Relaxed structures from a DFT study of an O vacancy in a stack of amorphous Al2O3 between Mo(110) electrodes

They can include metastable forms and reference structures, such as a clean host or a free molecule. Learned potentials proposed many of the starting structures, and made any amorphous part.

A periodic cell (Al66Mo80O98), relaxed in r2SCAN:
244
Lattice="10.3305 0 0 -0.961 10.8722 0 0.2817 -0.5914 27.2371" pbc="T T T"
Mo 1.253 0.727 0.036
Mo 8.733 4.187 0.027
Mo 3.195 8.201 0.027
Mo 8.317 9.536 0.019
Mo 8.939 1.409 0.059
Mo 3.638 2.804 0.076
Mo 6.096 4.948 0.096
Mo 0.818 6.132 0.061
Mo 8.555 6.844 0.076
Mo 5.455 10.534 0.058
Mo 7.037 8.634 2.147
Mo 7.785 0.482 2.198
Mo 5.11 1.166 2.192
Mo 2.491 1.812 2.167
Mo -0.13 2.496 2.201
Mo 7.532 3.158 2.208
Mo 4.892 3.876 2.174
Mo 2.269 4.526 2.187
Mo -0.342 5.162 2.198
Mo 7.308 5.926 2.217
Mo 4.639 6.585 2.211
Mo 2.003 7.221 2.185
Mo -0.625 7.912 2.213
Mo 4.385 9.319 2.167
Mo 1.775 9.96 2.16
Mo -0.852 10.637 2.211
Mo 3.941 0.128 4.407
Mo 1.318 0.764 4.433
Mo 8.991 1.462 4.439
Mo 6.347 2.16 4.411
Mo 3.699 2.83 4.421
Mo 1.071 3.479 4.394
Mo 8.753 4.186 4.42
Mo 6.107 4.87 4.425
Mo 3.465 5.541 4.411
Mo 0.828 6.224 4.404
Mo 8.505 6.918 4.385
Mo 5.85 7.608 4.42
Mo 3.216 8.286 4.419
Mo 0.598 8.941 4.43
Mo 8.263 9.63 4.438
Mo 5.626 10.31 4.411
Mo 5.179 1.113 6.637
Mo -0.107 2.494 6.637
Mo 2.286 4.561 6.622
Mo -0.339 5.182 6.572
Mo 7.293 5.868 6.614
Mo 4.687 6.623 6.606
Mo -0.588 7.922 6.64
Mo 7.066 8.64 6.646
Mo 4.415 9.303 6.65
Mo 7.812 0.464 6.67
Mo 2.522 1.821 6.679
Mo 7.6 3.183 6.652
Mo 4.936 3.842 6.68
Mo 2.024 7.25 6.655
Mo 1.795 9.948 6.684
Mo -0.836 10.648 6.661
Mo 8.571 6.846 8.639
Mo 3.423 5.5 8.704
Mo 5.829 7.568 8.741
Mo 3.939 0.107 8.822
Mo 9.186 1.448 8.807
Mo 3.763 2.776 8.791
Mo 1.013 3.606 8.831
Mo 8.837 4.217 8.831
Mo 0.57 8.981 8.828
Mo 1.393 0.706 8.913
Mo 6.338 2.118 8.92
Mo 6.032 4.937 8.852
Mo 0.735 6.304 8.942
Mo 3.235 8.142 8.866
Mo 5.671 10.373 8.919
Mo 8.295 9.607 8.983
O 7.243 3.74 9.986
O 2.747 4.128 10.154
O 9.858 3.032 10.264
O 1.399 7.749 10.499
O 4.396 7.742 10.82
Al 7.85 0.539 11.012
Al 8.453 7.671 11.022
O 4.017 -0.176 11.09
Al 5.083 1.423 11.102
Al 4.451 9.51 11.14
O 1.162 0.935 11.166
Al 9.462 10.391 11.175
O 5.572 4.95 11.314
Al 5.462 6.619 11.623
Al 7.019 3.989 11.739
O 3.564 2.094 11.844
Al 2.735 3.588 11.785
O 8.034 2.208 11.905
Al 2.639 0.542 11.967
Al 9.67 3.146 12.118
O 7.087 7.24 12.078
O 8.644 4.677 12.193
Al 0.906 7.969 12.169
O 9.062 -0.113 12.322
O 9.647 7.251 12.438
O 1.079 3.588 12.456
O 0.542 9.665 12.616
O 5.907 1.094 12.766
O 4.026 9.413 12.969
O 3.329 4.348 13.287
O 6.415 3.57 13.426
Al 9.124 5.835 13.392
O 5.036 6.938 13.384
Al 7.475 2.124 13.611
O 1.962 7.454 13.614
Al 4.806 0.165 13.749
O 3.028 0.395 13.738
Al 6.736 7.42 13.803
Al 3.693 7.955 13.834
O 9.228 2.8 13.99
Al 1.668 4.19 14.043
Al 7.86 10.388 13.993
Al 4.84 3.912 14.187
O 0.285 5.432 14.282
O 6.957 8.993 14.334
Al 0.812 10.203 14.371
O 7.824 6.219 14.575
O 7.745 0.762 14.73
O 9.452 10.539 14.875
O 4.468 2.497 15.121
Al 1.361 6.582 15.13
O 1.311 2.962 15.261
O 5.346 5.205 15.303
O 5.269 -0.263 15.359
O 2.479 5.274 15.582
O 3.767 7.928 15.617
Al 9.794 3.166 15.681
O 1.612 9.449 15.773
Al 7.001 5.411 16.041
Al 6.861 0.046 16.117
O 8.104 3.93 16.137
Al 4.584 6.484 16.243
Al 9.889 -0.003 16.567
Al 2.055 3.839 16.638
O 0.492 7.105 16.596
Al 3.386 9.597 16.58
Al 4.449 1.848 16.686
O 6.31 7.114 16.707
O 7.384 10.049 16.734
O 9.685 1.731 16.842
O 6.354 1.579 17.039
O 0.4 4.274 17.119
Al 0.836 8.709 17.309
Al 7.183 3.12 17.447
O 4.058 0.35 17.541
O 5.105 9.724 17.532
O 3.288 2.964 17.605
O 6.215 4.577 17.64
Al 6.589 8.664 17.574
O -0.255 10.069 17.566
O 3.937 6.056 17.776
Al 0.198 5.821 17.898
O 2.577 8.672 18.032
Al 9.694 1.984 18.633
Al 5.523 0.324 18.734
O 8.309 3.079 18.804
O 9.053 5.883 18.767
Al 5.212 5.354 18.966
O 1.552 6.184 19.007
Al 3.174 7.131 18.984
O 9.392 0.319 19.155
O 0.338 8.433 19.162
O 7.242 8.613 19.214
O 5.29 2.092 19.314
O 0.803 2.489 19.403
Al 3.703 2.843 19.38
Al -0.595 9.953 19.432
Al 2.12 9.616 19.634
Al 8.256 4.649 19.668
O 4.942 7.077 19.701
O 6.886 0.393 19.939
O 3.778 4.535 19.878
O 3.683 10.25 19.98
O 1.828 -0.095 20.076
O 6.557 4.899 20.114
Al 7.341 10.231 20.301
Al 0.859 7.094 20.397
O 2.391 8.114 20.549
Al 6.374 7.706 20.582
Al 1.437 1.548 20.697
O 3.112 2.024 20.842
Al 6.366 1.913 20.902
O 8.957 9.836 21.118
O 9.171 4.636 21.241
O 6.223 9.263 21.385
O 7.969 2.213 21.456
Al 3.125 4.972 21.504
Al 4.649 10.08 21.464
O -0.42 7.481 21.566
O 5.434 3.259 21.689
O 1.861 6.146 21.695
O 7.196 6.588 21.73
Al 6.066 4.922 21.918
O 0.449 1.999 22.103
Al 9.291 3.034 22.105
Al 8.884 6.181 22.073
O 5.357 0.829 22.19
O 4.516 5.836 22.15
Al 4.061 2.382 22.364
Al 2.629 7.682 22.418
O 3.885 8.91 22.509
Al -0.511 9.092 22.584
O 2.811 3.711 22.669
O 1.187 8.308 23.438
O 1.307 -0.285 23.457
O 8.339 8.896 23.63
O 6.123 4.712 23.746
Al 0.597 1.308 23.775
O 9.173 3.541 23.785
O 8.825 6.172 23.817
Al 4.761 5.973 23.972
O 5.849 7.403 23.968
O 5.715 10.217 23.983
Al 5.45 0.694 24.144
O 9.205 0.969 24.098
O 4.31 2.131 24.103
O 3.294 7.132 24.102
Al 7.58 7.365 24.233
Al 4.586 8.762 24.23
Al 7.434 10.294 24.276
Al 2.295 3.959 24.385
O 1.094 5.33 24.441
O 6.674 1.971 24.699
Al 1.463 9.793 24.744
O 3.281 10.202 24.689
O 1.408 2.49 24.789
Al 5.436 3.417 24.884
O 3.877 4.663 24.91
Al 9.663 4.921 24.89
Al 1.626 7.032 24.923
Al 8.396 2.402 24.987
O 7.749 7.437 25.985
O 4.95 8.429 26.023
O 7.496 10.126 26.017
Mo 4.146 -0.378 27.111
Mo 1.269 2.804 27.072
Mo 3.75 4.981 27.13
Mo 0.871 8.384 27.145
Mo 6.56 1.684 27.178
Mo 6.088 7.018 27.23

A periodic cell (Al66Mo80O98), relaxed in r2SCAN:
244
Lattice="10.3305 0 0 -0.961 10.8722 0 0.2817 -0.5914 27.2371" pbc="T T T"
Mo 1.259 0.738 0.037
Mo 8.74 4.196 0.014
Mo 3.204 8.212 0.021
Mo 8.319 9.543 0.009
Mo 8.944 1.423 0.052
Mo 3.644 2.814 0.08
Mo 6.098 4.961 0.094
Mo 0.824 6.148 0.062
Mo 8.557 6.857 0.067
Mo 5.46 10.543 0.052
Mo 7.046 8.642 2.143
Mo 7.796 0.491 2.198
Mo 5.121 1.173 2.193
Mo 2.501 1.819 2.17
Mo -0.122 2.507 2.2
Mo 7.542 3.167 2.208
Mo 4.902 3.885 2.175
Mo 2.278 4.535 2.19
Mo -0.334 5.171 2.197
Mo 7.317 5.935 2.214
Mo 4.648 6.595 2.212
Mo 2.011 7.229 2.187
Mo -0.617 7.923 2.211
Mo 4.395 9.326 2.169
Mo 1.786 9.967 2.161
Mo -0.844 10.645 2.209
Mo 3.954 0.133 4.414
Mo 1.33 0.77 4.436
Mo 9.003 1.468 4.443
Mo 6.36 2.166 4.418
Mo 3.712 2.836 4.426
Mo 1.082 3.486 4.4
Mo 8.765 4.194 4.427
Mo 6.121 4.875 4.432
Mo 3.479 5.545 4.419
Mo 0.839 6.23 4.408
Mo 8.516 6.925 4.389
Mo 5.864 7.611 4.427
Mo 3.23 8.288 4.426
Mo 0.609 8.945 4.435
Mo 8.276 9.635 4.443
Mo 5.639 10.314 4.416
Mo 5.197 1.116 6.646
Mo -0.09 2.497 6.645
Mo 2.304 4.564 6.633
Mo -0.325 5.186 6.582
Mo 7.31 5.871 6.631
Mo 4.705 6.622 6.621
Mo -0.574 7.924 6.648
Mo 7.83 0.466 6.682
Mo 2.538 1.825 6.687
Mo 7.617 3.186 6.665
Mo 4.953 3.844 6.694
Mo 2.043 7.251 6.663
Mo 7.08 8.64 6.657
Mo 4.434 9.303 6.662
Mo 1.811 9.95 6.689
Mo -0.821 10.65 6.667
Mo 3.44 5.486 8.727
Mo 8.586 6.848 8.669
Mo 3.958 0.113 8.827
Mo 9.211 1.446 8.818
Mo 3.784 2.779 8.809
Mo 1.042 3.615 8.845
Mo 5.843 7.56 8.762
Mo 0.585 8.98 8.832
Mo 1.41 0.703 8.924
Mo 6.374 2.124 8.939
Mo 8.855 4.215 8.852
Mo 6.058 4.926 8.87
Mo 0.758 6.298 8.945
Mo 3.259 8.136 8.876
Mo 5.696 10.376 8.935
Mo 8.311 9.59 8.998
O 7.273 3.733 10.043
O 2.756 4.114 10.213
O 9.912 3.051 10.286
O 1.404 7.731 10.492
O 4.442 7.74 10.856
Al 7.905 0.51 11.037
O 4.033 -0.174 11.058
Al 5.139 1.402 11.101
Al 8.471 7.558 11.091
O 1.203 0.911 11.17
Al 4.468 9.513 11.17
Al -0.806 10.342 11.187
O 5.574 4.941 11.372
Al 5.462 6.608 11.703
Al 2.774 3.551 11.838
Al 7.057 4.033 11.78
O 3.637 2.073 11.891
Al 2.683 0.535 11.973
O 8.179 2.145 11.986
Al 9.734 3.127 12.123
O 8.712 4.642 12.246
O 7.117 7.128 12.161
Al 0.919 7.928 12.165
O 9.104 -0.204 12.316
O 9.682 7.183 12.52
O 1.14 3.412 12.588
O 0.541 9.634 12.595
O 5.98 1.083 12.75
O 4.016 9.482 12.96
O 6.477 3.536 13.433
O 3.367 4.265 13.375
Al 9.192 5.751 13.503
O 5.041 6.945 13.463
Al 7.527 2.093 13.648
O 2.007 7.456 13.56
Al 4.836 0.302 13.837
O 3.007 0.395 13.767
Al 3.721 8.033 13.842
Al 6.77 7.312 13.905
Al 7.876 10.315 13.983
O 9.259 2.88 14.168
Al 4.894 3.747 14.195
Al 1.75 4.03 14.167
O 0.433 5.356 14.298
O 7.026 8.904 14.336
Al 0.778 10.172 14.337
O 7.79 0.704 14.732
O 7.84 6.078 14.676
O 9.442 10.532 14.878
O 4.661 2.19 15.025
Al 1.442 6.631 15.093
O 5.25 5.047 15.339
O 4.392 10.411 15.301
O 2.012 2.796 15.497
O 3.617 7.848 15.616
O 2.538 5.359 15.716
O 1.572 9.433 15.726
Al 9.405 3.19 15.901
Al 6.88 -0.045 16.11
Al 6.848 5.322 16.166
Al 4.344 6.32 16.182
Al 3.516 1.865 16.309
O 7.784 3.767 16.296
O 0.443 7.137 16.503
Al 3.356 9.588 16.54
Al 9.825 -0.021 16.571
O 6.176 7.031 16.674
O 7.376 9.91 16.728
Al 2.015 4.014 16.823
O 9.666 1.72 16.889
O 0.266 4.316 16.929
O 6.621 1.28 17.248
O 3.945 0.444 17.317
Al 0.764 8.735 17.262
O 5.015 9.637 17.542
O -0.233 10.156 17.547
Al 6.493 8.569 17.569
O 3.193 3.032 17.699
Al 6.809 2.969 17.72
O 6.021 4.561 17.736
Al 0.067 5.897 17.79
O 3.842 6.098 17.82
O 2.481 8.735 18.008
Al 5.586 0.413 18.552
O 8.899 5.858 18.594
Al 9.53 1.937 18.686
O 8.185 3.076 18.873
O 1.438 6.185 18.931
Al 5.125 5.455 19.005
Al 3.085 7.209 18.97
O 9.29 0.246 19.113
O 0.16 8.379 19.067
O 5.459 2.239 19.199
O 7.152 8.54 19.219
O 0.637 2.509 19.416
Al 3.83 2.896 19.366
Al -0.642 9.953 19.399
Al 8.187 4.688 19.63
Al 2.118 9.742 19.559
O 4.819 7.144 19.745
O 3.766 4.567 19.898
O 3.65 10.415 19.853
O 1.772 -0.062 20.024
O 6.831 0.363 20.006
O 6.522 5.058 20.132
Al 0.787 7.145 20.331
Al 7.295 10.163 20.293
O 2.281 8.223 20.475
Al 1.437 1.604 20.639
Al 6.305 7.674 20.619
O 3.145 2.041 20.755
Al 6.419 1.916 20.923
O 8.933 9.836 21.098
O 9.142 4.678 21.19
Al 4.643 10.148 21.34
O 6.184 9.241 21.398
O 8.012 2.196 21.48
Al 3.117 5.025 21.498
O -0.447 7.491 21.549
O 5.462 3.281 21.646
O 1.876 6.224 21.613
O 7.178 6.624 21.816
Al 6.065 4.954 21.938
O 0.49 2.036 22.087
Al 9.329 3.071 22.064
Al 8.871 6.195 22.081
O 5.337 0.866 22.162
O 4.516 5.853 22.157
Al 4.072 2.407 22.322
Al 2.587 7.765 22.369
O 3.848 8.987 22.423
O 2.806 3.728 22.624
Al -0.532 9.114 22.57
O 1.291 -0.262 23.446
O 1.154 8.337 23.411
O 8.325 8.918 23.621
O 9.189 3.57 23.749
Al 0.597 1.335 23.757
O 6.11 4.736 23.756
O 8.835 6.193 23.823
Al 4.74 6.012 23.972
O 3.277 7.192 24.05
O 5.823 7.44 23.967
O 5.705 10.252 23.975
Al 5.439 0.722 24.114
O 9.206 0.993 24.093
O 4.305 2.169 24.068
Al 7.562 7.381 24.204
Al 4.562 8.805 24.182
Al 7.426 10.32 24.268
Al 2.295 3.974 24.352
O 1.102 5.351 24.399
O 6.665 2 24.685
Al 1.449 9.822 24.73
O 3.265 10.231 24.654
O 1.412 2.511 24.777
Al 5.42 3.44 24.883
O 3.856 4.697 24.892
Al 9.678 4.937 24.877
Al 1.622 7.056 24.896
Al 8.393 2.434 24.956
O 7.745 7.446 25.967
O 4.924 8.468 26.006
O 7.5 10.143 26.011
Mo 4.154 -0.37 27.11
Mo 1.278 2.818 27.067
Mo 3.755 4.995 27.123
Mo 0.876 8.393 27.135
Mo 6.566 1.693 27.176
Mo 6.087 7.039 27.217

A periodic cell (Al66Mo80O98, net moment 1 μB), relaxed in r2SCAN:
244
Lattice="10.3305 0 0 -0.961 10.8722 0 0.2817 -0.5914 27.2371" pbc="T T T"
Mo 1.256 0.735 0.038
Mo 8.739 4.197 0.027
Mo 3.201 8.211 0.023
Mo 8.323 9.544 0.014
Mo 8.945 1.424 0.054
Mo 3.642 2.812 0.078
Mo 6.101 4.96 0.098
Mo 0.826 6.146 0.06
Mo 8.556 6.855 0.072
Mo 5.458 10.548 0.058
Mo 7.039 8.64 2.143
Mo 7.788 0.491 2.197
Mo 5.113 1.173 2.193
Mo 2.494 1.818 2.168
Mo -0.129 2.503 2.201
Mo 7.535 3.167 2.207
Mo 4.896 3.884 2.176
Mo 2.272 4.531 2.189
Mo -0.338 5.169 2.196
Mo 7.312 5.933 2.216
Mo 4.641 6.591 2.211
Mo 2.008 7.226 2.185
Mo -0.621 7.92 2.212
Mo 4.388 9.324 2.166
Mo 1.779 9.966 2.161
Mo -0.85 10.644 2.209
Mo 3.943 0.129 4.406
Mo 1.319 0.768 4.434
Mo 8.99 1.465 4.436
Mo 6.349 2.163 4.413
Mo 3.7 2.831 4.424
Mo 1.072 3.481 4.396
Mo 8.754 4.19 4.423
Mo 6.108 4.871 4.428
Mo 3.468 5.54 4.414
Mo 0.829 6.221 4.405
Mo 8.504 6.919 4.384
Mo 5.852 7.61 4.421
Mo 3.22 8.284 4.421
Mo 0.6 8.939 4.427
Mo 8.264 9.633 4.438
Mo 5.627 10.312 4.409
Mo 5.183 1.109 6.637
Mo -0.106 2.493 6.643
Mo 2.287 4.556 6.634
Mo -0.341 5.179 6.572
Mo 7.294 5.869 6.618
Mo 4.687 6.615 6.618
Mo -0.59 7.92 6.637
Mo 7.062 8.636 6.639
Mo -0.84 10.646 6.647
Mo 7.812 0.465 6.671
Mo 2.524 1.818 6.675
Mo 7.598 3.183 6.657
Mo 4.937 3.839 6.688
Mo 2.028 7.24 6.656
Mo 4.418 9.295 6.651
Mo 1.797 9.942 6.679
Mo 8.566 6.846 8.64
Mo 3.415 5.469 8.726
Mo 5.822 7.557 8.749
Mo 3.94 0.095 8.82
Mo 9.19 1.449 8.803
Mo 3.774 2.758 8.804
Mo 8.827 4.219 8.845
Mo 0.563 8.972 8.8
Mo 1.397 0.708 8.906
Mo 6.326 2.103 8.934
Mo 1.004 3.618 8.851
Mo 6.03 4.923 8.87
Mo 0.728 6.277 8.94
Mo 3.229 8.122 8.868
Mo 5.689 10.374 8.92
Mo 8.289 9.6 8.981
O 7.237 3.713 9.997
O 2.756 4.06 10.19
O 9.841 3.028 10.272
O 1.411 7.682 10.44
O 4.445 7.709 10.792
O 4.048 -0.235 11.048
Al 7.883 0.525 11.04
O 1.207 0.987 11.036
Al 8.425 7.681 11.037
Al 5.055 1.386 11.134
Al 4.498 9.478 11.134
Al -0.806 10.395 11.156
O 5.571 4.94 11.284
Al 5.453 6.59 11.674
Al 2.698 3.473 11.82
Al 6.995 3.962 11.758
Al 2.592 0.361 11.942
O 3.526 1.981 11.883
O 8.022 2.197 11.925
Al 9.641 3.146 12.141
O 7.083 7.193 12.093
Al 0.91 7.996 12.122
O 8.619 4.673 12.197
O 0.562 9.706 12.215
O 9.144 -0.075 12.322
O 9.644 7.27 12.413
O 1.045 3.557 12.486
O 5.914 1.049 12.767
O 4.095 9.369 12.94
O 3.305 4.25 13.329
O 6.362 3.515 13.428
Al 9.108 5.852 13.381
O 5.038 6.924 13.419
Al 7.468 2.098 13.642
O 1.96 7.49 13.573
O 3.052 0.252 13.706
Al 4.845 0.091 13.755
Al 6.753 7.402 13.835
Al 3.685 7.954 13.843
O 9.196 2.82 14.017
Al 7.981 10.41 14.011
Al 1.629 4.217 14.057
Al 4.803 3.798 14.251
O 0.289 5.485 14.25
O 7.121 8.97 14.267
O 7.803 6.156 14.585
O 7.772 0.72 14.731
O 0.15 -0.209 14.965
Al 1.937 -0.1 15.01
Al 1.34 6.661 15.105
O 4.471 2.402 15.237
O 1.268 3.028 15.316
O 5.295 5.126 15.315
O 4.354 10.518 15.357
O 2.449 5.34 15.604
O 3.746 7.879 15.62
Al 9.704 3.168 15.734
O 1.708 9.434 15.879
Al 6.903 -0.017 16.131
Al 6.945 5.336 16.062
O 7.989 3.831 16.172
Al 4.516 6.407 16.228
Al 3.609 1.639 16.508
O 0.461 7.155 16.577
Al 3.459 9.539 16.628
Al 9.846 0.006 16.677
Al 1.928 3.975 16.701
O 6.273 7.046 16.685
O 7.425 9.919 16.704
O 9.681 1.751 16.889
O 0.272 4.374 17.118
O 6.667 1.327 17.272
Al 0.847 8.717 17.349
Al 7.057 3.028 17.53
O 5.119 9.63 17.532
O 4.09 0.339 17.592
Al 6.587 8.58 17.568
O -0.151 10.158 17.563
O 3.043 2.941 17.655
O 6.15 4.544 17.675
O 3.901 6.051 17.795
Al 0.11 5.928 17.904
O 2.581 8.673 18.093
Al 5.668 0.447 18.647
Al 9.598 1.974 18.672
O 8.96 5.939 18.755
O 8.253 3.102 18.851
Al 5.192 5.371 18.979
O 1.512 6.217 19.009
Al 3.147 7.141 18.996
O 9.363 0.246 19.059
O 0.195 8.376 19.1
O 7.21 8.56 19.225
O 5.37 2.182 19.306
Al 3.746 2.854 19.35
Al -0.559 9.968 19.413
O 0.671 2.487 19.485
Al 2.254 9.754 19.607
Al 8.235 4.68 19.668
O 4.883 7.087 19.734
O 3.775 4.538 19.877
O 3.807 10.333 19.94
O 1.862 -0.078 20.048
O 6.943 0.428 20.033
O 6.548 4.979 20.14
Al 7.354 10.18 20.279
Al 0.834 7.175 20.382
Al 6.347 7.68 20.601
O 2.31 8.249 20.562
Al 1.442 1.565 20.701
O 3.127 2.038 20.809
Al 6.401 1.962 20.923
O 8.988 9.896 21.106
O 9.206 4.694 21.227
O 6.257 9.244 21.403
Al 4.724 10.139 21.441
O 7.976 2.315 21.51
Al 3.137 5.015 21.494
O -0.417 7.531 21.59
O 5.441 3.294 21.705
O 1.903 6.223 21.663
O 7.201 6.611 21.791
Al 6.084 4.945 21.942
O 0.483 2.027 22.132
Al 9.346 3.094 22.091
Al 8.899 6.216 22.078
O 5.363 0.869 22.203
O 4.534 5.851 22.162
Al 4.064 2.409 22.346
Al 2.626 7.768 22.393
O 3.907 8.97 22.483
O 2.806 3.74 22.645
Al -0.51 9.137 22.581
O 1.31 -0.251 23.469
O 1.196 8.349 23.459
O 8.345 8.929 23.631
Al 0.602 1.341 23.795
O 9.21 3.574 23.787
O 6.131 4.745 23.776
O 8.85 6.203 23.826
Al 4.761 6.01 23.971
O 5.85 7.438 23.978
O 5.719 10.254 23.988
Al 5.447 0.728 24.126
O 9.21 0.996 24.121
O 4.3 2.167 24.097
O 3.305 7.185 24.085
Al 7.584 7.387 24.212
Al 4.589 8.795 24.215
Al 7.437 10.321 24.279
Al 2.304 3.985 24.361
O 1.112 5.36 24.436
O 6.667 2.002 24.71
Al 1.467 9.827 24.743
O 3.283 10.235 24.691
O 1.422 2.524 24.807
Al 5.423 3.445 24.882
O 3.87 4.698 24.906
Al 9.683 4.954 24.888
Al 1.642 7.064 24.904
Al 8.394 2.44 24.968
O 7.753 7.449 25.976
O 4.945 8.456 26.023
O 7.499 10.139 26.021
Mo 4.151 -0.366 27.108
Mo 1.278 2.818 27.067
Mo 3.759 4.993 27.128
Mo 0.875 8.391 27.149
Mo 6.566 1.697 27.177
Mo 6.094 7.035 27.223
